Relaxed surfaces of CdCa3Sr2O6 (Fddd)

Miller indices refer to the conventional cell with roughly a = 6.9 Å, b = 9.8 Å, c = 20.8 Å. A slab's termination, or an adsorbate's site, needn't be the most stable one. Unless it was free, the lattice is the bulk crystal's, which may come from another functional.

A (103) slab (30 Ca, 10 Cd, 60 O and 20 Sr atoms), relaxed in r2SCAN:
120
Lattice="9.8619 0 0 0 14.6747 0 0 0 25.3085" pbc="T T F"
Sr 1.239 7.279 7.614
Sr 3.692 14.616 7.614
Sr 1.227 2.497 7.671
Sr 3.704 9.834 7.671
O 6.241 0 7.753
Ca 6.186 2.468 7.831
O 3.783 2.568 7.812
O 6.235 4.89 7.811
O 3.783 7.196 7.812
Ca 6.181 7.33 7.83
O 8.552 7.337 7.753
Ca 8.606 9.805 7.831
O 1.148 9.905 7.812
O 8.558 12.228 7.811
O 1.148 14.534 7.812
Ca 8.612 14.667 7.83
O 8.551 2.438 7.851
O 1.06 4.895 7.851
Cd 3.846 4.883 7.931
Ca 8.585 4.861 7.861
O 6.242 9.776 7.851
Cd 1.085 12.22 7.931
O 3.871 12.233 7.851
Ca 6.208 12.198 7.861
O 1.311 2.439 10.117
O 3.62 9.776 10.117
O 3.609 0.005 10.15
Sr 6.132 0.019 10.217
O 8.711 0.046 10.207
Ca 3.683 2.426 10.177
Cd 8.662 2.433 10.189
O 6.06 2.453 10.195
O 8.698 4.828 10.226
Ca 1.238 4.906 10.176
O 3.624 4.877 10.236
O 1.322 7.343 10.15
Ca 3.681 7.334 10.185
O 6.082 7.384 10.207
Sr 8.661 7.356 10.217
Ca 1.248 9.763 10.177
Cd 6.13 9.77 10.189
O 8.733 9.79 10.195
O 1.307 12.214 10.236
Ca 3.693 12.243 10.176
O 6.095 12.165 10.226
Ca 1.25 14.671 10.185
Sr 6.173 4.875 10.254
Sr 8.62 12.212 10.254
O 3.777 2.341 12.644
Sr 1.235 2.439 12.593
Ca 6.158 2.431 12.645
O 8.551 2.439 12.558
O 1.154 9.678 12.644
Sr 3.696 9.776 12.593
O 6.242 9.777 12.558
Ca 8.635 9.768 12.645
O 1.166 -0.001 12.654
Cd 3.675 -0.001 12.654
O 6.257 -0.001 12.654
Ca 8.632 -0.001 12.654
Sr 3.696 4.897 12.716
Ca 8.635 4.905 12.663
O 1.154 4.995 12.665
Cd 1.256 7.337 12.654
O 3.765 7.337 12.654
Ca 6.161 7.337 12.654
O 8.536 7.337 12.654
Sr 1.235 12.235 12.716
Ca 6.158 12.243 12.663
O 3.777 12.333 12.665
O 6.242 4.897 12.75
O 8.551 12.234 12.75
Ca 1.25 0.003 15.124
Ca 3.693 2.43 15.132
O 1.307 2.46 15.072
O 6.095 2.508 15.083
Sr 8.62 2.462 15.055
Ca 1.248 4.91 15.132
Cd 6.13 4.903 15.119
O 8.733 4.884 15.113
Ca 3.681 7.34 15.124
O 6.082 7.29 15.102
Sr 8.661 7.318 15.091
Ca 1.238 9.767 15.132
O 3.624 9.797 15.072
Sr 6.173 9.799 15.055
O 8.698 9.846 15.083
Ca 3.683 12.248 15.132
O 6.06 12.221 15.113
Cd 8.662 12.241 15.119
O 8.711 14.627 15.102
Sr 6.132 14.655 15.091
O 3.62 4.897 15.191
O 1.322 7.331 15.158
O 1.311 12.235 15.191
O 3.609 14.668 15.158
Cd 1.085 2.453 17.377
Ca 6.208 2.475 17.448
Cd 3.846 9.79 17.377
Ca 8.585 9.813 17.448
Ca 8.612 0.006 17.478
O 1.148 0.14 17.497
O 3.871 2.441 17.457
O 8.558 2.446 17.498
O 1.148 4.768 17.496
O 6.242 4.898 17.458
Ca 8.606 4.868 17.478
Ca 6.181 7.344 17.478
O 3.783 7.477 17.497
O 1.06 9.778 17.457
O 6.235 9.783 17.498
O 3.783 12.106 17.496
Ca 6.186 12.206 17.478
O 8.551 12.235 17.458
O 6.241 -0.001 17.556
Sr 3.704 4.839 17.638
O 8.552 7.337 17.556
Sr 1.227 12.177 17.638
Sr 3.692 0.057 17.695
Sr 1.239 7.395 17.695

A (010) slab (18 Ca, 6 Cd, 36 O and 12 Sr atoms), relaxed in r2SCAN:
72
Lattice="6.9183 0 0 -3.4591 10.3758 0 0 0 27.9244" pbc="T T F"
Sr 4.323 0.873 7.706
Sr 0.865 4.315 7.706
O -0.865 2.594 7.781
O 2.656 6.109 7.8
Ca 0.865 7.782 7.837
O -0.926 9.455 7.8
Ca 0.835 0.8 7.886
O 2.594 2.594 7.898
Ca 4.354 4.388 7.886
O -0.895 6.101 7.93
O 2.625 9.463 7.93
Cd -2.594 7.782 7.958
O 0.865 7.782 10.14
O 0.826 0.891 10.173
Cd -0.865 2.594 10.183
Ca 2.594 2.594 10.222
O 4.362 4.297 10.173
O 4.368 0.912 10.289
O 0.821 4.276 10.289
Ca -0.845 6.055 10.271
Sr 2.578 6.075 10.292
Sr -0.848 9.489 10.292
Ca 2.575 9.509 10.271
O -2.594 7.782 10.397
O 2.594 2.594 12.616
Sr 0.861 0.887 12.717
Ca 4.328 0.872 12.717
Ca 0.861 4.316 12.717
Sr 4.328 4.3 12.717
O -0.81 6.096 12.656
Ca -2.594 7.782 12.74
O 2.54 9.467 12.656
O -0.865 2.594 12.825
O 2.547 6.1 12.834
Cd 0.865 7.782 12.778
O -0.817 9.464 12.834
O 4.276 0.912 15.091
Cd 2.594 2.594 15.147
O 0.912 4.276 15.091
O -2.594 7.782 15.1
Ca -0.865 2.594 15.185
Sr -0.869 6.075 15.208
Ca 2.598 6.06 15.207
Ca -0.869 9.504 15.207
Sr 2.598 9.488 15.208
O 0.919 0.908 15.269
O 4.27 4.28 15.269
O 0.865 7.782 15.308
O -0.865 2.594 17.528
Sr 4.307 0.887 17.632
Sr 0.882 4.301 17.632
O 2.638 6.1 17.635
O -0.909 9.464 17.635
Ca 0.884 0.867 17.653
Ca 4.304 4.321 17.653
Cd -2.594 7.782 17.742
Ca 0.865 7.782 17.702
O 2.594 2.594 17.784
O -0.903 6.079 17.751
O 2.633 9.485 17.751
O 0.834 0.913 19.995
Cd -0.865 2.594 19.966
O 4.354 4.275 19.995
Ca -0.895 5.988 20.038
O 0.865 7.782 20.026
Ca 2.625 9.576 20.038
O 4.385 0.921 20.124
Ca 2.594 2.594 20.087
O 0.804 4.267 20.124
O -2.594 7.782 20.143
Sr 2.594 6.061 20.219
Sr -0.864 9.503 20.219

A (102) slab (24 Ca, 8 Cd, 48 O and 16 Sr atoms), relaxed in r2SCAN:
96
Lattice="9.8619 0 0 4.931 12.4707 0 0 0 26.5545" pbc="T T F"
Sr 11.124 6.603 7.542
Ca 6.157 6.54 7.725
O 8.501 6.535 7.7
O 3.794 6.481 7.805
O 6.253 4.389 8.328
O 10.962 4.453 8.343
Cd 3.766 4.397 8.429
Ca 8.604 4.397 8.381
Sr 1.217 2.097 8.657
Ca 6.194 2.123 8.834
O 3.775 2.196 8.786
O 8.559 2.062 8.857
Sr 8.627 12.153 9.079
O 11.171 12.207 9.243
O 6.08 12.094 9.289
Ca 13.538 12.217 9.293
O 13.492 9.869 9.689
O 11.184 7.456 9.849
Cd 6.025 9.884 9.795
O 8.811 9.919 9.784
Ca 11.133 9.864 9.767
Ca 3.68 7.476 9.927
Sr 8.638 7.527 9.929
O 6.078 7.563 9.921
Ca 11.099 5.043 10.601
O 3.619 4.977 10.687
Sr 6.164 5.017 10.683
O 8.699 4.954 10.676
O 1.308 2.587 11.055
Ca 3.682 2.596 11.131
O 6.063 2.626 11.147
Cd 8.658 2.605 11.143
Ca 1.245 0.235 11.596
O 3.611 0.226 11.581
O 8.705 0.264 11.637
Sr 6.134 0.245 11.666
Ca 8.624 10.297 12.031
O 11.028 10.174 12.101
O 6.235 10.263 12.053
Sr 13.552 10.263 12.091
O 3.773 7.891 12.533
Ca 6.167 7.915 12.538
O 8.545 7.894 12.474
Cd 11.096 7.91 12.561
Ca 8.635 5.545 12.982
O 11.019 5.646 12.981
Sr 3.696 5.537 13.067
O 6.24 5.556 13.1
Sr 1.235 3.096 13.488
O 8.553 3.077 13.455
O 3.774 2.987 13.573
Ca 6.158 3.088 13.573
O 1.158 0.741 14.021
Cd 3.697 0.723 13.993
Ca 8.626 0.718 14.017
O 6.248 0.738 14.08
Sr 6.172 10.84 14.463
Ca 11.1 10.807 14.524
O 13.489 10.841 14.501
O 8.695 10.929 14.453
O 6.088 8.369 14.918
Sr 8.659 8.387 14.889
Ca 3.686 8.398 14.959
O 11.182 8.407 14.973
Cd 6.135 6.028 15.411
O 8.73 6.006 15.407
Ca 11.111 6.037 15.423
O 3.623 6.045 15.5
Sr 8.629 3.616 15.872
O 6.094 3.679 15.878
O 11.174 3.656 15.867
Ca 3.694 3.59 15.954
Sr 6.155 1.106 16.626
O 8.715 1.07 16.634
Ca 1.25 1.157 16.627
O 3.609 1.177 16.705
Ca 8.591 11.239 16.787
O 10.913 11.184 16.77
Cd 13.698 11.22 16.759
O 6.232 11.234 16.866
Ca 6.186 8.887 17.262
O 8.553 8.896 17.311
O 3.782 9.009 17.266
Sr 11.097 8.951 17.476
Ca 8.599 6.51 17.721
O 6.234 6.571 17.698
O 11.018 6.437 17.769
Sr 3.714 6.536 17.898
Cd 11.027 4.235 18.125
O 3.831 4.18 18.211
Ca 6.189 4.236 18.174
O 8.54 4.244 18.226
O 1.137 2.152 18.75
Ca 8.635 2.093 18.829
O 6.292 2.098 18.855
Sr 3.669 2.03 19.013
